Relaxed structures from a DFT study of O2 adsorbed on Rh(111) precovered with 2.0 CH2CHCH2 per nm²

They can include metastable forms and reference structures, such as a clean host or a free molecule. Learned potentials proposed many of the starting structures, and made any amorphous part.

A slab (C6H10O2Rh64), relaxed in rev-vdW-DF2 with the first 32 atoms held:
82
Lattice="10.7803 0 0 -5.3901 9.336 0 0 0 22.5" pbc="T T F"
Rh 0 1.556 6
Rh 2.695 1.556 6
Rh 5.39 1.556 6
Rh 8.085 1.556 6
Rh -1.347 3.89 6
Rh 1.347 3.89 6
Rh 4.043 3.89 6
Rh 6.738 3.89 6
Rh -2.695 6.224 6
Rh 0 6.224 6
Rh 2.695 6.224 6
Rh 5.39 6.224 6
Rh -4.043 8.558 6
Rh -1.348 8.558 6
Rh 1.348 8.558 6
Rh 4.043 8.558 6
Rh 1.347 0.778 8.2
Rh 4.043 0.778 8.2
Rh 6.738 0.778 8.2
Rh 9.433 0.778 8.2
Rh 0 3.112 8.2
Rh 2.695 3.112 8.2
Rh 5.39 3.112 8.2
Rh 8.085 3.112 8.2
Rh -1.347 5.446 8.2
Rh 1.347 5.446 8.2
Rh 4.043 5.446 8.2
Rh 6.738 5.446 8.2
Rh -2.695 7.78 8.2
Rh 0 7.78 8.2
Rh 2.695 7.78 8.2
Rh 5.39 7.78 8.2
Rh 2.679 0 10.364
Rh 8.091 0.003 10.35
Rh -1.342 2.338 10.37
Rh 1.332 2.346 10.405
Rh 4.028 2.339 10.352
Rh 6.76 2.331 10.389
Rh -2.694 4.691 10.388
Rh 0 4.665 10.364
Rh 2.683 4.677 10.38
Rh 5.383 4.681 10.355
Rh -4.045 7.01 10.385
Rh -1.348 6.987 10.379
Rh 1.347 7 10.366
Rh 4.029 7.021 10.421
Rh -5.376 9.334 10.382
Rh -0.014 9.327 10.358
Rh 2.705 1.554 12.518
Rh 5.364 1.558 12.522
Rh -1.374 3.902 12.511
Rh 4.069 3.869 12.514
Rh 6.727 3.874 12.516
Rh -0.024 6.231 12.522
Rh 5.366 6.21 12.516
Rh -1.336 8.574 12.51
Rh 1.294 8.561 12.504
Rh 8.033 1.533 12.599
Rh 0.016 1.566 12.604
Rh 1.354 3.876 12.611
Rh -4.049 8.541 12.606
Rh 3.987 8.579 12.589
Rh -2.713 6.211 12.704
Rh 2.703 6.222 12.651
O 8.952 0.538 14.203
O -0.636 1.314 14.453
C 1.414 4.014 14.724
C 1.511 5.448 14.67
C -2.795 7.388 14.717
C -3.95 8.262 14.696
C -2.84 5.969 14.823
H 0.566 6.016 14.759
C 2.722 6.201 14.776
H -1.818 7.874 14.864
H 5.883 7.813 15.026
H 2.303 3.482 15.084
H 0.468 3.595 15.086
H 6.99 5.497 15.098
H 3.61 5.665 15.128
H 2.646 7.237 15.122
H -3.795 9.27 15.095
H -1.954 5.442 15.19

A slab (C6H10O2Rh64), relaxed in rev-vdW-DF2 with the first 32 atoms held:
82
Lattice="10.7803 0 0 -5.3901 9.336 0 0 0 22.5" pbc="T T F"
Rh 0 1.556 6
Rh 2.695 1.556 6
Rh 5.39 1.556 6
Rh 8.085 1.556 6
Rh -1.347 3.89 6
Rh 1.347 3.89 6
Rh 4.043 3.89 6
Rh 6.738 3.89 6
Rh -2.695 6.224 6
Rh 0 6.224 6
Rh 2.695 6.224 6
Rh 5.39 6.224 6
Rh -4.043 8.558 6
Rh -1.348 8.558 6
Rh 1.348 8.558 6
Rh 4.043 8.558 6
Rh 1.347 0.778 8.2
Rh 4.043 0.778 8.2
Rh 6.738 0.778 8.2
Rh 9.433 0.778 8.2
Rh 0 3.112 8.2
Rh 2.695 3.112 8.2
Rh 5.39 3.112 8.2
Rh 8.085 3.112 8.2
Rh -1.347 5.446 8.2
Rh 1.347 5.446 8.2
Rh 4.043 5.446 8.2
Rh 6.738 5.446 8.2
Rh -2.695 7.78 8.2
Rh 0 7.78 8.2
Rh 2.695 7.78 8.2
Rh 5.39 7.78 8.2
Rh 2.692 0.005 10.349
Rh 1.336 2.339 10.344
Rh 5.388 0.018 10.363
Rh 8.067 0.003 10.355
Rh 4.055 2.35 10.377
Rh 6.745 2.325 10.399
Rh 9.405 2.34 10.406
Rh -0.008 4.674 10.38
Rh 2.712 4.666 10.379
Rh 5.386 4.664 10.372
Rh 8.078 4.658 10.378
Rh -4.039 6.994 10.364
Rh -1.342 6.999 10.367
Rh 1.327 6.99 10.389
Rh 4.026 7.029 10.39
Rh 5.356 9.329 10.381
Rh 2.67 1.549 12.499
Rh 0.049 1.579 12.501
Rh 1.36 3.878 12.505
Rh 6.739 3.924 12.522
Rh 2.696 6.241 12.516
Rh 5.387 6.248 12.514
Rh -2.729 6.259 12.523
Rh 1.294 8.548 12.495
Rh -4.034 8.567 12.525
Rh -1.367 8.575 12.505
Rh 5.36 1.547 12.612
Rh 8.106 1.548 12.64
Rh -1.338 3.897 12.606
Rh 4.041 8.585 12.649
Rh 4.032 3.913 12.707
Rh 0.003 6.228 12.702
O 8.386 0.988 14.499
O 3.704 9.123 14.502
C 5.184 1.853 14.695
C 5.019 3.296 14.697
C -1.184 4.165 14.695
C -0.998 5.605 14.706
H 5.932 3.897 14.84
C 3.773 3.975 14.823
H -1.903 6.218 14.845
C 0.258 6.265 14.822
H 4.31 1.287 15.045
H -0.326 3.574 15.044
H 6.135 1.485 15.102
H 2.896 3.389 15.119
H -2.136 3.806 15.103
H 1.13 5.669 15.112
H 3.779 5.01 15.177
H 0.276 7.3 15.174

A slab (C6H10O2Rh64), relaxed in rev-vdW-DF2 with the first 32 atoms held:
82
Lattice="10.7803 0 0 -5.3901 9.336 0 0 0 22.5" pbc="T T F"
Rh 0 1.556 6
Rh 2.695 1.556 6
Rh 5.39 1.556 6
Rh 8.085 1.556 6
Rh -1.347 3.89 6
Rh 1.347 3.89 6
Rh 4.043 3.89 6
Rh 6.738 3.89 6
Rh -2.695 6.224 6
Rh 0 6.224 6
Rh 2.695 6.224 6
Rh 5.39 6.224 6
Rh -4.043 8.558 6
Rh -1.348 8.558 6
Rh 1.348 8.558 6
Rh 4.043 8.558 6
Rh 1.347 0.778 8.2
Rh 4.043 0.778 8.2
Rh 6.738 0.778 8.2
Rh 9.433 0.778 8.2
Rh 0 3.112 8.2
Rh 2.695 3.112 8.2
Rh 5.39 3.112 8.2
Rh 8.085 3.112 8.2
Rh -1.347 5.446 8.2
Rh 1.347 5.446 8.2
Rh 4.043 5.446 8.2
Rh 6.738 5.446 8.2
Rh -2.695 7.78 8.2
Rh 0 7.78 8.2
Rh 2.695 7.78 8.2
Rh 5.39 7.78 8.2
Rh 8.089 0.003 10.347
Rh 6.736 6.996 10.341
Rh 0.013 0.006 10.401
Rh 5.37 0.007 10.374
Rh -1.349 2.341 10.387
Rh 1.346 2.32 10.374
Rh 4.034 2.324 10.37
Rh 6.716 2.326 10.377
Rh -2.682 4.659 10.398
Rh -0.018 4.664 10.368
Rh 2.68 4.656 10.361
Rh 5.395 4.667 10.361
Rh -1.368 7.004 10.397
Rh 1.333 7.001 10.358
Rh 4.059 6.997 10.378
Rh -2.71 9.322 10.395
Rh 8.053 1.542 12.504
Rh 2.673 1.593 12.522
Rh 1.358 3.923 12.519
Rh 4.023 3.916 12.514
Rh 6.714 3.869 12.503
Rh -0.005 6.23 12.511
Rh 2.696 6.225 12.52
Rh 1.368 8.54 12.51
Rh 4.001 8.565 12.514
Rh -0.033 1.566 12.618
Rh 5.385 6.227 12.595
Rh -2.73 6.253 12.596
Rh -4.062 8.608 12.596
Rh -1.303 8.554 12.594
Rh 5.386 1.57 12.692
Rh -1.37 3.906 12.697
O 6.683 6.483 14.203
O -4.17 7.914 14.436
C 4.389 0.913 14.688
C -0.208 1.788 14.709
C -0.364 3.228 14.714
C -1.102 8.803 14.686
H 3.449 1.474 14.823
C 5.604 1.646 14.814
C -1.608 3.914 14.814
H 0.552 3.824 14.855
H 9.698 1.213 15.044
H -0.201 8.277 15.029
H 6.502 1.099 15.12
H 0.733 1.405 15.122
H 8.287 3.333 15.097
H -2.038 8.392 15.081
H 5.552 2.682 15.163
H -1.611 4.948 15.17

A slab (C6H10O2Rh64), relaxed in rev-vdW-DF2 with the first 32 atoms held:
82
Lattice="10.7803 0 0 -5.3901 9.336 0 0 0 22.5" pbc="T T F"
Rh 0 1.556 6
Rh 2.695 1.556 6
Rh 5.39 1.556 6
Rh 8.085 1.556 6
Rh -1.347 3.89 6
Rh 1.347 3.89 6
Rh 4.043 3.89 6
Rh 6.738 3.89 6
Rh -2.695 6.224 6
Rh 0 6.224 6
Rh 2.695 6.224 6
Rh 5.39 6.224 6
Rh -4.043 8.558 6
Rh -1.348 8.558 6
Rh 1.348 8.558 6
Rh 4.043 8.558 6
Rh 1.347 0.778 8.2
Rh 4.043 0.778 8.2
Rh 6.738 0.778 8.2
Rh 9.433 0.778 8.2
Rh 0 3.112 8.2
Rh 2.695 3.112 8.2
Rh 5.39 3.112 8.2
Rh 8.085 3.112 8.2
Rh -1.347 5.446 8.2
Rh 1.347 5.446 8.2
Rh 4.043 5.446 8.2
Rh 6.738 5.446 8.2
Rh -2.695 7.78 8.2
Rh 0 7.78 8.2
Rh 2.695 7.78 8.2
Rh 5.39 7.78 8.2
Rh 5.391 4.66 10.35
Rh 2.687 0.009 10.363
Rh 5.386 0.011 10.364
Rh 8.087 0.004 10.361
Rh -1.353 2.349 10.375
Rh 1.338 2.312 10.423
Rh 4.037 2.325 10.388
Rh 6.745 2.315 10.417
Rh -2.694 4.678 10.381
Rh -0.012 4.665 10.364
Rh 2.687 4.661 10.351
Rh -4.029 7.002 10.385
Rh -1.363 7.017 10.383
Rh 1.332 7.008 10.36
Rh 4.047 7.018 10.378
Rh 5.385 9.333 10.362
Rh 1.345 3.924 12.522
Rh 4.023 3.937 12.509
Rh 6.694 3.915 12.508
Rh 2.68 6.234 12.515
Rh 5.364 6.228 12.516
Rh 0.02 6.253 12.511
Rh -4.046 8.567 12.508
Rh -1.357 8.56 12.514
Rh 1.332 8.555 12.511
Rh -0.036 1.596 12.599
Rh 2.66 1.582 12.649
Rh 5.398 1.582 12.635
Rh 8.092 1.592 12.592
Rh -1.367 3.942 12.612
Rh 4.035 8.528 12.599
Rh -2.719 6.25 12.727
O 9.419 1.288 14.209
O 4.026 9.209 14.454
C 3.969 0.938 14.678
C 5.251 1.585 14.746
C -1.566 4.269 14.69
C -1.805 5.703 14.728
C 2.7 1.598 14.77
C -3.09 6.306 14.833
H -1.422 9.173 14.77
H -0.926 6.342 14.898
H 8.376 3.643 15.026
H 1.85 1.006 15.125
H 6.085 0.981 15.121
H 2.707 2.636 15.123
H 5.251 2.622 15.103
H -0.603 3.944 15.104
H 6.833 5.674 15.091
H -3.167 7.336 15.193

A slab (C6H10Rh64), relaxed in rev-vdW-DF2 with the first 32 atoms held:
80
Lattice="10.7803 0 0 -5.3901 9.336 0 0 0 22.5" pbc="T T F"
Rh 0 1.556 6
Rh 2.695 1.556 6
Rh 5.39 1.556 6
Rh 8.085 1.556 6
Rh -1.347 3.89 6
Rh 1.347 3.89 6
Rh 4.043 3.89 6
Rh 6.738 3.89 6
Rh -2.695 6.224 6
Rh 0 6.224 6
Rh 2.695 6.224 6
Rh 5.39 6.224 6
Rh -4.043 8.558 6
Rh -1.348 8.558 6
Rh 1.348 8.558 6
Rh 4.043 8.558 6
Rh 1.347 0.778 8.2
Rh 4.043 0.778 8.2
Rh 6.738 0.778 8.2
Rh 9.433 0.778 8.2
Rh 0 3.112 8.2
Rh 2.695 3.112 8.2
Rh 5.39 3.112 8.2
Rh 8.085 3.112 8.2
Rh -1.347 5.446 8.2
Rh 1.347 5.446 8.2
Rh 4.043 5.446 8.2
Rh 6.738 5.446 8.2
Rh -2.695 7.78 8.2
Rh 0 7.78 8.2
Rh 2.695 7.78 8.2
Rh 5.39 7.78 8.2
Rh 0 0.019 10.376
Rh 2.697 0.004 10.369
Rh 5.376 0.011 10.386
Rh 8.079 0.013 10.355
Rh -1.35 2.344 10.39
Rh 1.344 2.325 10.375
Rh 4.04 2.33 10.374
Rh 6.721 2.326 10.388
Rh -2.682 4.657 10.392
Rh -0.018 4.667 10.371
Rh 2.68 4.66 10.364
Rh 5.393 4.667 10.359
Rh -4.042 7.007 10.363
Rh -1.352 7.017 10.374
Rh 1.335 7.006 10.355
Rh 4.041 7.011 10.356
Rh 8.062 1.543 12.512
Rh 2.665 1.582 12.52
Rh 1.36 3.923 12.517
Rh 4.032 3.925 12.517
Rh 6.709 3.911 12.521
Rh -2.714 6.246 12.522
Rh -0.001 6.242 12.511
Rh 2.696 6.233 12.523
Rh 5.38 6.235 12.526
Rh 1.369 8.539 12.515
Rh -4.06 8.559 12.523
Rh 4.034 8.554 12.518
Rh -0.019 1.545 12.633
Rh -1.349 8.55 12.624
Rh 5.384 1.569 12.707
Rh -1.367 3.909 12.711
C 4.402 0.994 14.7
C -0.222 1.864 14.707
C -0.401 3.308 14.709
C -1.197 8.89 14.702
H 3.509 1.623 14.841
C 5.668 1.632 14.825
C -1.656 3.969 14.825
H 0.505 3.916 14.855
H 6.529 1.02 15.116
H 9.692 1.286 15.059
H 0.723 1.512 15.139
H 8.249 3.375 15.111
H -0.347 8.298 15.069
H -2.159 8.562 15.117
H 5.697 2.669 15.171
H -1.674 5.005 15.173
